Relaxed structures: Pm-3m NdHg(110) on C2/c Ta6S(10-1)

4 cells of NdHg(110) on 1 of Ta6S(10-1), with [1-10] along [010]; the film is strained by −1.9% and −2.2% in the plane and +2.4% along its normal. The learned potential PET-MAD placed the film on the substrate, for up to three pairs of terminations. DFT then relaxed up to 6 Å on each side of the interface, with the rest of the substrate held and the rest of the film rigid, and the same atoms of each slab alone.

The interface (20 Hg, 20 Nd, 8 S and 48 Ta atoms), relaxed in r2SCAN+rVV10:
96
Lattice="5.2564 0 0 0 14.9043 0 0 0 38.4" pbc="T T F"
Ta 1.663 7.239 6.779
Ta 0.967 14.69 6.782
Ta 3.519 1.133 6.875
Ta 4.369 8.583 6.872
S 3.046 3.666 7.03
S 4.835 11.116 7.029
Ta 4.354 5.751 7.56
Ta 3.534 13.203 7.561
Ta 0.921 2.428 7.766
Ta 1.712 9.882 7.766
Ta 1.641 5.152 8.743
Ta 0.994 12.605 8.744
Ta 2.205 0.318 9.235
Ta 4.826 0.278 9.16
Ta 3.058 7.731 9.157
Ta 0.422 7.769 9.232
Ta 3.569 2.884 9.445
Ta 4.319 10.335 9.444
Ta 4.39 5.485 10.557
Ta 3.491 12.935 10.555
Ta 0.794 2.384 10.843
Ta 1.838 9.837 10.841
S 2.171 4.42 11.002
S 0.458 11.873 11.002
Ta 1.819 6.816 11.444
Ta 0.807 14.267 11.445
Ta 3.576 0.749 11.746
Ta 4.308 8.201 11.746
Ta 3.576 3.283 12.703
Ta 4.308 10.735 12.703
Ta 0.797 4.646 13.025
Ta 1.832 12.098 13.025
S 0.439 7.062 13.449
S 2.19 14.515 13.449
Ta 0.803 1.656 13.639
Ta 1.826 9.108 13.638
Ta 3.494 5.956 13.909
Ta 4.39 13.408 13.909
Ta 3.529 1.152 14.999
Ta 4.355 8.604 14.998
Ta 2.197 3.701 15.274
Ta 4.81 3.717 15.335
Ta 0.431 11.153 15.274
Ta 3.075 11.169 15.335
Ta 0.984 6.303 15.713
Ta 1.645 13.755 15.713
Ta 0.886 1.565 16.698
Ta 1.743 9.017 16.698
Ta 3.536 5.707 16.964
Ta 4.35 13.159 16.964
S 3.05 0.362 17.289
S 4.835 7.814 17.288
Ta 3.511 2.773 17.714
Ta 0.926 4.24 17.735
Ta 4.375 10.225 17.714
Ta 1.702 11.693 17.735
Nd 1.188 6.927 19.396
Nd 1.448 14.377 19.399
Hg 3.857 4.929 19.766
Hg 4.035 12.38 19.766
Hg 4.08 1.198 20.181
Hg 3.814 8.65 20.184
Nd 1.276 3.085 20.372
Nd 1.36 10.536 20.373
Nd 3.899 6.551 22.529
Nd 3.996 14.004 22.528
Hg 1.347 0.916 22.777
Nd 3.928 2.907 22.83
Hg 1.292 8.368 22.777
Nd 3.967 10.36 22.83
Hg 1.276 4.889 22.994
Hg 1.362 12.342 22.994
Hg 3.947 1.13 25.535
Nd 1.319 2.994 25.535
Hg 3.947 4.856 25.535
Nd 1.319 6.72 25.535
Hg 3.947 8.583 25.535
Nd 1.319 10.446 25.535
Hg 3.947 12.309 25.535
Nd 1.319 14.172 25.535
Nd 3.945 2.992 28.263
Nd 3.945 6.718 28.263
Nd 3.945 10.444 28.263
Nd 3.945 14.171 28.263
Hg 1.315 1.135 28.716
Hg 1.315 4.861 28.716
Hg 1.315 8.587 28.716
Hg 1.315 12.313 28.716
Hg 3.944 1.131 31.012
Hg 3.944 4.857 31.012
Hg 3.944 8.583 31.012
Hg 3.944 12.309 31.012
Nd 1.316 2.996 31.427
Nd 1.316 6.723 31.427
Nd 1.316 10.449 31.427
Nd 1.316 14.175 31.427

The strained slab of Pm-3m NdHg(110) alone (20 Hg and 20 Nd atoms), relaxed in r2SCAN+rVV10:
40
Lattice="5.2564 0 0 0 14.9043 0 0 0 25.6" pbc="T T F"
Nd 1.341 3.001 7.258
Nd 1.341 6.727 7.258
Nd 1.341 10.453 7.257
Nd 1.341 14.179 7.257
Hg 3.969 1.137 7.437
Hg 3.969 4.864 7.437
Hg 3.969 8.59 7.437
Hg 3.969 12.316 7.436
Hg 1.341 1.137 9.887
Hg 1.341 4.864 9.888
Hg 1.341 8.591 9.887
Hg 1.341 12.316 9.886
Nd 3.969 3.001 10.109
Nd 3.969 6.727 10.109
Nd 3.969 10.453 10.109
Nd 3.969 14.179 10.109
Hg 3.966 1.14 12.799
Nd 1.338 3.003 12.799
Hg 3.966 4.866 12.799
Nd 1.338 6.729 12.799
Hg 3.966 8.592 12.799
Nd 1.338 10.455 12.799
Hg 3.966 12.318 12.799
Nd 1.338 14.181 12.799
Nd 3.964 3.002 15.527
Nd 3.964 6.728 15.527
Nd 3.964 10.454 15.527
Nd 3.964 14.18 15.527
Hg 1.334 1.144 15.98
Hg 1.334 4.87 15.98
Hg 1.334 8.596 15.98
Hg 1.334 12.322 15.98
Hg 3.963 1.141 18.275
Hg 3.963 4.867 18.275
Hg 3.963 8.593 18.275
Hg 3.963 12.319 18.275
Nd 1.334 3.006 18.691
Nd 1.334 6.732 18.691
Nd 1.334 10.458 18.691
Nd 1.334 14.184 18.691
